Relaxed structures from a DFT study of a proton bound to O at the 180° domain wall on (010) in polar orthorhombic (Pca21) HfO2

They can include metastable forms and reference structures, such as a clean host or a free molecule. Learned potentials proposed many of the starting structures, and made any amorphous part.

The defect with the wall at one place (HHf56O112, charge +1), relaxed in r2SCAN+rVV10:
169
Lattice="5.0433 5.2312 0 -5.0433 5.2312 0 0.0001 0.0002 35.0619" pbc="T T T"
O -1.246 1.357 0.229
O -3.768 6.474 0.231
O 1.275 6.474 0.231
O -1.245 6.588 0.23
Hf 0.049 2.79 1.167
Hf -2.473 5.044 1.169
Hf 2.57 5.044 1.169
Hf 0.049 8.022 1.167
O -3.121 3.274 2.109
O 1.922 3.274 2.11
O -0.598 4.564 2.109
O -0.598 9.795 2.109
O -0.598 1.945 2.888
O -3.119 5.895 2.889
O 1.924 5.895 2.889
O -0.598 7.176 2.888
Hf 0.056 0.174 3.849
Hf 0.056 5.406 3.849
Hf -2.465 7.668 3.85
Hf 2.578 7.668 3.85
O -1.208 3.857 4.788
O -3.729 3.989 4.787
O 1.314 3.989 4.788
O -1.208 9.089 4.787
O 1.312 1.374 5.22
O -1.209 6.473 5.22
O 3.834 6.473 5.221
O 1.312 6.605 5.22
Hf 0.053 2.793 6.163
Hf -2.468 5.056 6.165
Hf 2.575 5.056 6.165
Hf 0.054 8.025 6.164
O -3.127 3.286 7.12
O 1.917 3.286 7.12
O -0.604 4.567 7.119
O -0.604 9.798 7.119
O -0.613 1.957 7.898
O -3.133 5.899 7.899
O 1.91 5.899 7.899
O -0.613 7.188 7.898
Hf 0.033 0.187 8.845
Hf 0.033 5.419 8.845
Hf -2.489 7.672 8.846
Hf 2.554 7.671 8.847
O 1.256 3.872 9.777
O -1.266 3.989 9.776
O 3.777 3.989 9.777
O 1.256 9.104 9.778
O 1.283 1.377 10.233
O -1.238 6.485 10.235
O 3.805 6.485 10.234
O 1.283 6.608 10.234
Hf -0.018 2.806 11.142
Hf -2.54 5.06 11.144
Hf 2.503 5.06 11.144
Hf -0.018 8.036 11.143
O -1.891 3.294 12.114
O 3.152 3.294 12.116
O 0.629 4.574 12.115
O 0.629 9.806 12.115
O 0.61 1.962 12.889
O -1.914 5.907 12.891
O 3.13 5.909 12.89
O 0.609 7.193 12.89
Hf -0.051 0.192 13.823
Hf -0.051 5.419 13.825
Hf -2.574 7.683 13.825
Hf 2.471 7.685 13.825
O 1.218 3.865 14.797
O -1.303 4.007 14.798
O 3.739 4.009 14.797
O 1.218 9.103 14.796
O 1.204 1.249 15.225
O -1.316 1.398 15.219
O 1.204 6.482 15.22
O -1.317 6.629 15.22
Hf -2.57 5.075 16.146
Hf 2.47 5.076 16.143
Hf -0.052 8.041 16.135
Hf -0.051 2.802 16.152
O -1.895 3.318 17.145
O 0.622 4.566 17.138
O 3.157 3.324 17.153
O 0.631 9.792 17.153
O 0.611 1.956 17.901
O -1.913 5.932 17.884
O 3.132 5.926 17.878
O 0.606 7.192 17.88
Hf -0.07 0.186 18.834
Hf -0.062 5.44 18.817
Hf -2.577 7.693 18.831
Hf 2.433 7.689 18.818
O 1.205 3.888 19.782
O -1.324 4.023 19.795
O 3.722 4.024 19.84
O 1.202 9.104 19.832
O -1.35 1.409 20.208
O 1.183 6.478 20.235
O -1.332 6.641 20.232
O 1.18 1.268 20.267
Hf -0.096 2.841 21.033
Hf -2.579 5.079 21.183
Hf 2.453 5.079 21.187
Hf -0.065 8.038 21.175
O -1.889 3.312 22.162
O 3.157 3.321 22.198
O 0.602 4.526 22.159
O -4.405 4.6 22.191
O 0.551 2.009 22.917
O -1.912 5.94 22.904
O 3.144 5.91 22.904
O 0.607 7.178 22.901
H 0.231 2.739 23.476
Hf -0.072 0.095 23.925
Hf -0.044 5.413 23.876
Hf -2.462 7.676 23.931
Hf 2.458 7.668 23.869
O 1.198 3.791 24.799
O -1.306 3.994 24.816
O 3.734 3.987 24.869
O 1.204 9.041 24.859
O -1.288 1.384 25.23
O -3.806 6.434 25.193
O 1.232 6.429 25.237
O -1.27 6.605 25.267
Hf -2.558 5.046 26.227
Hf -0.047 2.764 26.25
Hf 2.471 5.056 26.253
Hf -0.02 7.995 26.27
O -1.872 3.284 27.184
O 0.648 4.533 27.178
O -1.872 8.515 27.19
O 0.654 9.769 27.192
O 0.676 1.903 27.909
O -1.847 5.907 27.908
O 3.198 5.912 27.909
O 0.686 7.131 27.924
Hf -0.014 0.153 28.929
Hf -0.019 5.382 28.928
Hf -2.536 7.658 28.923
Hf 2.51 7.663 28.931
O 1.234 3.83 29.845
O 3.757 3.986 29.849
O -1.287 3.985 29.851
O 1.236 9.061 29.851
O -1.269 1.365 30.268
O -3.792 6.453 30.269
O 1.252 6.452 30.271
O -1.269 6.593 30.267
Hf -0.021 2.779 31.249
Hf 2.499 5.041 31.248
Hf -0.023 8.009 31.248
Hf -2.545 5.042 31.251
O -1.884 3.267 32.179
O 0.636 4.554 32.178
O -1.886 8.497 32.178
O 0.635 9.785 32.179
O 0.657 1.934 32.953
O -1.865 5.89 32.954
O 3.178 5.89 32.952
O 0.656 7.166 32.954
Hf 0.004 0.17 33.93
Hf 0.004 5.402 33.929
Hf -2.518 7.657 33.931
Hf 2.525 7.657 33.93
O -1.218 3.854 34.836
O -3.739 3.977 34.835
O 1.304 3.977 34.835
O -1.219 9.085 34.836

The defect with the wall at one place (HHf56O112, charge +1), relaxed in r2SCAN+rVV10:
169
Lattice="5.0433 5.2312 0 -5.0433 5.2312 0 0.0001 0.0002 35.0619" pbc="T T T"
O -1.223 1.375 0.224
O -3.745 6.483 0.225
O 1.298 6.483 0.225
O -1.223 6.606 0.224
Hf 0.079 2.804 1.132
Hf -2.443 5.058 1.134
Hf 2.6 5.058 1.134
Hf 0.079 8.035 1.134
O -3.091 3.292 2.105
O 1.952 3.292 2.105
O -0.568 4.572 2.105
O -0.568 9.804 2.105
O -0.549 1.96 2.879
O -3.069 5.907 2.88
O 1.975 5.905 2.881
O -0.548 7.192 2.88
Hf 0.112 0.19 3.813
Hf 0.112 5.417 3.815
Hf -2.41 7.682 3.816
Hf 2.636 7.681 3.815
O -1.156 3.864 4.788
O -3.677 4.006 4.788
O 1.365 4.005 4.789
O -1.156 9.102 4.787
O -1.141 1.248 5.216
O -1.143 6.482 5.211
O -3.665 6.626 5.209
O 1.379 6.627 5.211
Hf 0.114 2.801 6.142
Hf -2.407 5.074 6.133
Hf 2.633 5.074 6.137
Hf 0.115 8.04 6.125
O -3.091 3.321 7.142
O 1.96 3.315 7.135
O -0.557 4.566 7.127
O -0.567 9.791 7.143
O -0.546 1.955 7.893
O -3.067 5.923 7.869
O 1.977 5.93 7.876
O -0.542 7.191 7.871
Hf 0.133 0.185 8.825
Hf 0.125 5.44 8.808
Hf -2.369 7.687 8.808
Hf 2.641 7.692 8.822
O -1.141 3.889 9.771
O -3.658 4.022 9.83
O 1.388 4.022 9.784
O -1.138 9.105 9.822
O -1.119 6.479 10.226
O -3.63 6.638 10.199
O 1.396 6.639 10.223
O -1.117 1.269 10.258
Hf 0.16 2.841 11.022
Hf -2.388 5.078 11.178
Hf 2.645 5.078 11.173
Hf 0.13 8.038 11.165
O -0.537 4.527 12.149
O -3.089 3.318 12.187
O 1.955 3.311 12.151
O -0.57 9.83 12.18
O -0.484 2.01 12.908
O -3.078 5.909 12.894
O 1.979 5.938 12.895
O -0.54 7.178 12.891
H -0.17 2.743 13.467
Hf -4.905 5.326 13.915
Hf 0.111 5.413 13.865
Hf -2.393 7.668 13.858
Hf 2.529 7.675 13.92
O -1.132 3.79 14.787
O 1.372 3.993 14.804
O -1.137 9.04 14.847
O -3.668 3.986 14.858
O -1.165 6.429 15.227
O 3.873 6.433 15.184
O -3.688 6.613 15.222
O 1.337 6.603 15.258
Hf 0.113 2.762 16.24
Hf 2.624 5.043 16.215
Hf -2.404 5.055 16.242
Hf 0.086 7.994 16.259
O -3.104 3.282 17.179
O 1.939 3.281 17.172
O -0.58 4.532 17.166
O -0.588 9.768 17.18
O -0.608 1.903 17.9
O -3.13 5.91 17.9
O 1.915 5.903 17.899
O -0.617 7.131 17.915
Hf 0.078 0.151 18.918
Hf 0.085 5.381 18.917
Hf -2.445 7.662 18.921
Hf 2.601 7.656 18.911
O -1.169 3.83 19.834
O -3.692 3.983 19.837
O 1.352 3.982 19.839
O -1.171 9.06 19.839
O -1.188 6.451 20.26
O 3.857 6.451 20.258
O -3.71 6.594 20.257
O 1.333 6.591 20.256
Hf 0.084 2.777 21.238
Hf -2.436 5.039 21.237
Hf 2.608 5.04 21.24
Hf 0.087 8.007 21.237
O -3.094 3.264 22.167
O 1.948 3.265 22.168
O -0.572 4.553 22.168
O -0.572 9.784 22.169
O -0.594 1.933 22.942
O -3.114 5.887 22.942
O 1.929 5.887 22.943
O -0.593 7.165 22.943
Hf 0.058 0.168 23.919
Hf 0.058 5.399 23.919
Hf -2.463 7.655 23.919
Hf 2.58 7.655 23.92
O 1.28 3.852 24.825
O -1.243 3.975 24.824
O 3.8 3.975 24.824
O 1.28 9.083 24.825
O 1.307 1.355 25.28
O -1.214 6.472 25.282
O 3.829 6.472 25.282
O 1.307 6.586 25.281
Hf 0.012 2.788 26.218
Hf -2.51 5.042 26.22
Hf 2.533 5.042 26.219
Hf 0.012 8.019 26.218
O -1.862 3.272 27.161
O -4.385 4.562 27.16
O 0.658 4.562 27.16
O -1.862 8.503 27.16
O 0.658 1.943 27.939
O -1.865 5.893 27.94
O 3.178 5.893 27.94
O 0.658 7.174 27.939
Hf 0.003 0.173 28.9
Hf 0.003 5.404 28.9
Hf -2.519 7.666 28.901
Hf 2.524 7.666 28.901
O 1.268 3.854 29.84
O -1.255 3.988 29.839
O 3.789 3.988 29.839
O 1.268 9.086 29.84
O -1.252 1.373 30.271
O -3.775 6.47 30.272
O 1.269 6.47 30.272
O -1.252 6.604 30.271
Hf 0.005 2.792 31.216
Hf -2.516 5.055 31.217
Hf 2.527 5.055 31.217
Hf 0.006 8.023 31.215
O -1.857 3.284 32.172
O -4.38 4.565 32.172
O 0.663 4.565 32.172
O -1.857 8.515 32.172
O 0.672 1.955 32.95
O -1.85 5.897 32.95
O 3.193 5.897 32.951
O 0.672 7.186 32.95
Hf 0.027 0.185 33.897
Hf 0.028 5.417 33.897
Hf -2.494 7.669 33.899
Hf 2.549 7.669 33.899
O -1.196 3.871 34.829
O -3.717 3.987 34.829
O 1.326 3.988 34.828
O -1.196 9.102 34.83

The defect with the wall at one place (HHf56O112, charge +1), relaxed in r2SCAN+rVV10:
169
Lattice="5.0433 5.2312 0 -5.0433 5.2312 0 0.0001 0.0002 35.0619" pbc="T T T"
O -1.259 1.365 0.23
O -3.781 6.478 0.231
O 1.262 6.478 0.231
O -1.258 6.596 0.23
Hf 0.038 2.796 1.153
Hf 2.56 5.05 1.154
Hf -2.484 5.05 1.155
Hf 0.038 8.028 1.153
O -3.131 3.281 2.108
O 1.911 3.282 2.109
O -0.609 4.568 2.108
O -0.609 9.799 2.108
O -0.602 1.954 2.888
O -3.122 5.898 2.889
O 1.921 5.899 2.888
O -0.602 7.185 2.888
Hf 0.051 0.181 3.835
Hf 0.051 5.413 3.834
Hf -2.47 7.673 3.836
Hf 2.573 7.673 3.836
O -1.218 3.864 4.786
O -3.739 3.994 4.786
O 1.304 3.994 4.786
O -1.218 9.095 4.786
O 1.31 1.381 5.219
O -1.212 6.478 5.22
O 3.832 6.478 5.219
O 1.309 6.612 5.22
Hf 0.047 2.799 6.148
Hf 0.047 8.03 6.15
Hf -2.475 5.063 6.15
Hf 2.568 5.063 6.151
O -3.133 3.294 7.118
O 1.909 3.294 7.118
O -0.611 4.571 7.119
O -0.611 9.802 7.118
O -0.614 1.966 7.896
O -3.135 5.902 7.899
O 1.91 5.901 7.899
O -0.613 7.196 7.898
Hf 0.03 0.196 8.829
Hf 0.03 5.423 8.831
Hf -2.493 7.675 8.832
Hf 2.553 7.678 8.832
O 1.254 3.877 9.775
O -1.267 3.992 9.776
O 3.774 3.993 9.774
O 1.254 9.115 9.775
O 1.281 1.384 10.237
O -1.24 6.49 10.234
O 3.804 6.489 10.231
O 1.281 6.619 10.232
Hf -0.023 2.809 11.136
Hf -2.543 5.067 11.131
Hf 2.498 5.067 11.128
Hf -0.025 8.048 11.119
O -1.901 3.3 12.111
O 3.15 3.306 12.118
O 0.617 4.584 12.104
O 0.624 9.81 12.119
O 0.598 1.97 12.904
O -1.927 5.917 12.889
O 3.118 5.911 12.881
O 0.593 7.207 12.883
Hf -0.064 0.189 13.819
Hf -0.056 5.445 13.802
Hf -2.572 7.691 13.816
Hf 2.439 7.686 13.804
O 1.212 3.895 14.761
O -1.317 4.018 14.773
O 3.729 4.019 14.819
O 1.209 9.11 14.811
O -1.34 1.406 15.197
O 1.191 6.483 15.222
O -1.323 6.638 15.219
O 1.19 1.273 15.255
Hf -0.088 2.844 16.015
Hf -2.573 5.079 16.164
Hf 2.46 5.08 16.17
Hf -0.059 8.04 16.157
O -1.882 3.315 17.145
O 0.61 4.528 17.142
O 3.163 3.322 17.181
O -4.401 4.599 17.173
O 0.551 2.011 17.9
O -1.909 5.943 17.885
O 3.147 5.913 17.886
O 0.61 7.178 17.882
H 0.232 2.74 18.461
Hf -0.074 0.096 18.906
Hf -0.046 5.414 18.857
Hf -2.464 7.678 18.912
Hf 2.457 7.671 18.85
O 1.194 3.79 19.782
O -1.31 3.998 19.8
O 1.2 9.04 19.842
O 3.73 3.99 19.852
O -1.291 1.387 20.213
O -3.809 6.433 20.175
O 1.228 6.429 20.219
O -1.274 6.608 20.248
Hf -0.051 2.764 21.234
Hf -2.563 5.046 21.209
Hf 2.466 5.058 21.236
Hf -0.024 7.995 21.253
O -1.873 3.286 22.17
O 3.17 3.287 22.176
O 0.646 4.531 22.163
O 0.653 9.767 22.178
O 0.674 1.901 22.889
O -1.85 5.91 22.888
O 3.193 5.915 22.89
O 0.681 7.13 22.906
Hf -0.023 0.152 23.911
Hf -0.028 5.381 23.91
Hf -2.545 7.659 23.905
Hf 2.501 7.665 23.914
O 1.223 3.825 24.835
O -1.298 3.99 24.84
O 3.746 3.991 24.838
O 1.224 9.057 24.84
O -1.279 1.371 25.247
O -3.802 6.446 25.248
O -1.278 6.6 25.246
O 1.242 6.446 25.251
Hf -0.028 2.774 26.236
Hf -2.552 5.045 26.239
Hf 2.492 5.044 26.236
Hf -0.03 8.004 26.236
O -1.87 3.282 27.186
O 0.65 4.538 27.185
O -1.872 8.512 27.184
O 0.65 9.77 27.186
O 0.666 1.914 27.92
O -1.857 5.908 27.92
O 3.186 5.908 27.918
O 0.664 7.146 27.921
Hf -0.021 0.161 28.916
Hf -0.02 5.392 28.916
Hf -2.542 7.664 28.917
Hf 2.501 7.664 28.917
O 1.234 3.839 29.849
O -1.288 3.989 29.849
O 3.755 3.989 29.849
O 1.234 9.071 29.849
O -1.279 1.369 30.271
O -3.801 6.46 30.272
O 1.242 6.46 30.272
O -1.279 6.599 30.272
Hf -0.028 2.785 31.236
Hf -2.549 5.047 31.237
Hf 2.494 5.047 31.237
Hf -0.027 8.016 31.236
O -1.892 3.274 32.179
O 3.151 3.274 32.179
O 0.628 4.56 32.178
O 0.629 9.791 32.179
O 0.643 1.944 32.955
O -1.88 5.893 32.955
O 3.164 5.893 32.955
O 0.643 7.175 32.955
Hf -0.007 0.177 33.917
Hf -0.008 5.408 33.916
Hf -2.529 7.663 33.918
Hf 2.514 7.663 33.918
O -1.231 3.862 34.836
O -3.752 3.981 34.834
O 1.291 3.981 34.835
O -1.231 9.093 34.836

The defect with the wall at one place (HHf56O112, charge +1), relaxed in r2SCAN+rVV10:
169
Lattice="5.0433 5.2312 0 -5.0433 5.2312 0 0.0001 0.0002 35.0619" pbc="T T T"
O -1.262 1.366 0.228
O -3.784 6.48 0.23
O 1.259 6.48 0.23
O -1.262 6.597 0.228
Hf 0.034 2.797 1.153
Hf -2.488 5.052 1.155
Hf 2.555 5.052 1.155
Hf 0.034 8.028 1.153
O -3.139 3.285 2.11
O 1.904 3.285 2.111
O -0.616 4.568 2.11
O -0.617 9.799 2.11
O -0.61 1.955 2.886
O -3.13 5.901 2.887
O 1.913 5.902 2.887
O -0.61 7.186 2.886
Hf 0.046 0.183 3.834
Hf 0.046 5.414 3.834
Hf -2.475 7.676 3.836
Hf 2.568 7.676 3.836
O -1.224 3.862 4.793
O -3.744 4.001 4.792
O 1.298 4.001 4.793
O -1.223 9.093 4.793
O 1.303 1.39 5.216
O -1.218 6.474 5.216
O 3.826 6.474 5.217
O 1.303 6.621 5.216
Hf 0.038 2.798 6.152
Hf -2.485 5.069 6.154
Hf 2.559 5.069 6.155
Hf 0.037 8.029 6.154
O -3.167 3.313 7.142
O 1.876 3.312 7.141
O -0.645 4.557 7.142
O -0.644 9.789 7.141
O -0.639 1.952 7.882
O -3.16 5.923 7.881
O 1.884 5.922 7.882
O -0.64 7.182 7.881
Hf 0.036 0.191 8.833
Hf 0.035 5.42 8.834
Hf -2.487 7.686 8.835
Hf 2.559 7.688 8.835
O -1.237 3.868 9.81
O -3.757 4.013 9.807
O 1.285 4.009 9.805
O -1.235 9.102 9.804
O 1.301 1.396 10.232
O -1.221 6.485 10.23
O 3.823 6.483 10.232
O 1.3 6.63 10.226
Hf 2.553 5.073 11.15
Hf 0.033 8.042 11.147
Hf 0.034 2.806 11.161
Hf -2.488 5.077 11.158
O -3.158 3.314 12.139
O 1.9 3.303 12.134
O -0.626 4.581 12.133
O 4.41 4.579 12.143
O -0.625 1.977 12.924
O -3.147 5.912 12.925
O 1.884 5.92 12.897
O -0.626 7.216 12.911
Hf 0.02 0.189 13.843
Hf 0.018 5.451 13.827
Hf -2.495 7.687 13.841
Hf 2.519 7.675 13.833
O 1.242 3.902 14.759
O -1.288 4.005 14.768
O 3.763 3.995 14.814
O 1.243 9.118 14.81
O 3.784 6.488 15.237
O 1.273 1.406 15.277
O -1.247 6.494 15.251
O 1.271 6.616 15.252
Hf -0.065 2.847 16.018
Hf -2.546 5.069 16.169
Hf 2.49 5.064 16.174
Hf -0.03 8.043 16.16
O -1.889 3.291 17.129
O 0.603 4.54 17.128
O 3.159 3.299 17.165
O -4.41 4.615 17.155
O 0.544 2.016 17.913
O -1.92 5.921 17.91
O 3.13 5.89 17.912
O 0.596 7.19 17.907
H 0.223 2.742 18.477
Hf -0.065 0.094 18.909
Hf -0.036 5.414 18.861
Hf -2.457 7.669 18.914
Hf 2.464 7.662 18.856
O 1.207 3.794 19.78
O -1.297 3.985 19.794
O 3.743 3.979 19.849
O 1.212 9.044 19.838
O -1.28 1.378 20.219
O -3.8 6.435 20.18
O 1.238 6.432 20.228
O -1.264 6.599 20.256
Hf -0.04 2.762 21.235
Hf -2.551 5.042 21.209
Hf 2.478 5.053 21.235
Hf -0.014 7.993 21.253
O -1.867 3.281 22.167
O 0.653 4.53 22.162
O -1.866 8.513 22.175
O 0.66 9.767 22.175
O 0.677 1.901 22.893
O -1.847 5.904 22.892
O 3.198 5.91 22.892
O 0.684 7.129 22.909
Hf -0.015 0.149 23.911
Hf -0.021 5.379 23.91
Hf -2.538 7.656 23.906
Hf 2.508 7.662 23.914
O 1.23 3.824 24.834
O -1.291 3.987 24.839
O 3.753 3.988 24.837
O 1.232 9.055 24.839
O -1.271 1.368 25.247
O -3.794 6.445 25.249
O -1.271 6.597 25.247
O 1.25 6.444 25.251
Hf -0.021 2.773 26.235
Hf -2.545 5.043 26.238
Hf 2.499 5.042 26.235
Hf -0.023 8.003 26.235
O -1.864 3.28 27.184
O 0.656 4.537 27.184
O -1.865 8.51 27.183
O 0.656 9.768 27.185
O 0.67 1.913 27.919
O -1.853 5.907 27.92
O 3.19 5.907 27.918
O 0.669 7.145 27.92
Hf -0.017 0.16 28.915
Hf -0.016 5.391 28.915
Hf -2.539 7.664 28.916
Hf 2.504 7.664 28.916
O 1.237 3.839 29.848
O -1.285 3.989 29.848
O 3.758 3.988 29.848
O 1.237 9.07 29.848
O -1.276 1.368 30.27
O -3.798 6.46 30.271
O 1.245 6.46 30.271
O -1.276 6.599 30.271
Hf -0.026 2.785 31.234
Hf -2.547 5.047 31.236
Hf 2.496 5.047 31.236
Hf -0.025 8.016 31.234
O -1.89 3.275 32.178
O 3.153 3.275 32.178
O 0.63 4.56 32.178
O 0.63 9.792 32.178
O 0.643 1.944 32.953
O -1.88 5.894 32.954
O 3.163 5.894 32.954
O 0.643 7.175 32.953
Hf -0.009 0.178 33.915
Hf -0.01 5.409 33.915
Hf -2.531 7.664 33.917
Hf 2.512 7.664 33.917
O -1.234 3.863 34.836
O -3.755 3.982 34.834
O 1.288 3.982 34.834
O -1.235 9.095 34.836

The defect with the wall at one place (HHf56O112, charge +1), relaxed in r2SCAN+rVV10:
169
Lattice="5.0433 5.2312 0 -5.0433 5.2312 0 0.0001 0.0002 35.0619" pbc="T T T"
O -1.215 1.364 0.223
O -3.737 6.478 0.224
O 1.306 6.478 0.224
O -1.215 6.596 0.223
Hf 0.083 2.795 1.147
Hf 2.604 5.05 1.149
Hf -2.439 5.05 1.149
Hf 0.083 8.027 1.147
O -3.089 3.282 2.105
O 1.954 3.283 2.105
O -0.566 4.566 2.105
O -0.566 9.798 2.105
O -0.556 1.952 2.88
O -3.077 5.9 2.881
O 1.966 5.9 2.881
O -0.557 7.183 2.88
Hf 0.102 0.179 3.828
Hf 0.102 5.411 3.828
Hf -2.419 7.674 3.829
Hf 2.624 7.674 3.829
O -1.165 3.859 4.788
O -3.686 3.999 4.788
O 1.357 3.999 4.788
O -1.165 9.09 4.788
O -1.159 1.24 5.211
O -1.159 6.471 5.211
O -3.681 6.619 5.21
O 1.362 6.619 5.211
Hf 0.098 2.796 6.147
Hf -2.424 5.066 6.149
Hf 2.619 5.066 6.149
Hf 0.098 8.026 6.148
O -3.107 3.311 7.139
O 1.935 3.311 7.138
O -0.585 4.553 7.139
O -0.584 9.785 7.138
O -0.575 1.945 7.874
O -3.095 5.922 7.874
O 1.949 5.92 7.875
O -0.574 7.177 7.875
Hf 0.106 0.187 8.827
Hf 0.107 5.415 8.828
Hf -2.416 7.686 8.829
Hf 2.63 7.685 8.829
O -1.161 3.858 9.807
O -3.683 4.013 9.807
O 1.36 4.012 9.808
O -1.162 9.096 9.806
O -1.145 1.244 10.226
O -1.146 6.477 10.222
O -3.669 6.632 10.22
O 1.375 6.632 10.221
Hf 0.109 8.039 11.142
Hf 0.107 2.8 11.159
Hf -2.414 5.076 11.151
Hf 2.627 5.075 11.154
O -0.568 4.566 12.144
O -3.102 3.323 12.159
O 1.949 3.317 12.152
O -0.578 9.791 12.16
O -0.563 1.956 12.908
O -3.083 5.925 12.885
O 1.961 5.932 12.89
O -0.558 7.192 12.887
Hf 0.116 0.186 13.842
Hf 0.109 5.442 13.825
Hf -2.386 7.688 13.826
Hf 2.624 7.692 13.839
O -1.16 3.893 14.783
O -3.676 4.019 14.84
O 1.37 4.019 14.794
O -1.155 9.109 14.834
O -1.137 6.485 15.247
O -3.649 6.633 15.219
O 1.377 6.634 15.242
O -1.136 1.276 15.276
Hf 0.144 2.845 16.036
Hf -2.405 5.075 16.191
Hf 2.628 5.076 16.189
Hf 0.114 8.042 16.18
O 1.964 3.295 17.141
O -0.533 4.545 17.144
O -3.08 3.3 17.178
O -0.563 9.849 17.176
O -0.485 2.039 17.947
O -3.088 5.89 17.93
O 1.967 5.915 17.931
O -0.553 7.201 17.928
H -0.106 2.756 18.487
Hf 0.09 0.099 18.937
Hf 0.056 5.426 18.882
Hf -2.439 7.655 18.873
Hf 2.498 7.669 18.931
O 1.244 3.823 19.767
O -1.257 3.963 19.776
O 3.789 3.965 19.83
O 1.253 9.068 19.838
O 3.825 6.474 20.207
O -1.218 6.464 20.258
O -3.738 6.579 20.258
O 1.288 6.577 20.282
Hf 0.007 2.772 21.236
Hf -2.504 5.045 21.221
Hf 2.524 5.038 21.206
Hf -0.019 8.001 21.253
O -1.864 3.262 22.136
O 0.657 4.55 22.136
O -4.384 4.552 22.151
O -1.879 8.495 22.155
O 0.667 1.924 22.925
O -1.851 5.891 22.916
O 3.193 5.896 22.894
O 0.66 7.155 22.933
Hf 0.004 0.154 23.906
Hf 0.006 5.383 23.909
Hf -2.518 7.655 23.916
Hf 2.526 7.657 23.904
O 1.258 3.832 24.829
O -1.265 3.979 24.826
O 3.779 3.981 24.828
O 1.26 9.063 24.83
O -1.247 1.364 25.243
O -3.768 6.448 25.253
O 1.279 6.448 25.25
O -1.243 6.591 25.252
Hf 0.005 2.772 26.229
Hf -2.515 5.041 26.231
Hf 2.529 5.043 26.232
Hf 0.008 8.004 26.229
O -1.836 3.279 27.177
O -4.358 4.537 27.178
O 0.684 4.537 27.177
O -1.836 8.51 27.177
O 0.699 1.916 27.916
O -1.824 5.903 27.917
O 3.222 5.905 27.915
O 0.7 7.146 27.915
Hf 0.018 0.161 28.91
Hf 0.017 5.391 28.91
Hf -2.504 7.663 28.91
Hf 2.539 7.663 28.912
O 1.274 3.839 29.842
O -1.249 3.987 29.842
O 3.795 3.987 29.842
O 1.274 9.07 29.843
O -1.239 1.368 30.265
O -3.761 6.459 30.266
O 1.282 6.459 30.265
O -1.239 6.599 30.266
Hf 0.013 2.784 31.229
Hf -2.508 5.047 31.23
Hf 2.535 5.047 31.23
Hf 0.013 8.015 31.229
O -1.849 3.274 32.173
O -4.372 4.559 32.172
O 0.671 4.559 32.172
O -1.849 8.505 32.173
O 0.686 1.943 32.948
O -1.837 5.892 32.949
O 3.206 5.892 32.948
O 0.686 7.175 32.948
Hf 0.036 0.176 33.91
Hf 0.036 5.408 33.91
Hf -2.486 7.662 33.911
Hf 2.557 7.662 33.911
O -1.188 3.861 34.83
O -3.709 3.981 34.829
O 1.335 3.981 34.829
O -1.188 9.093 34.83
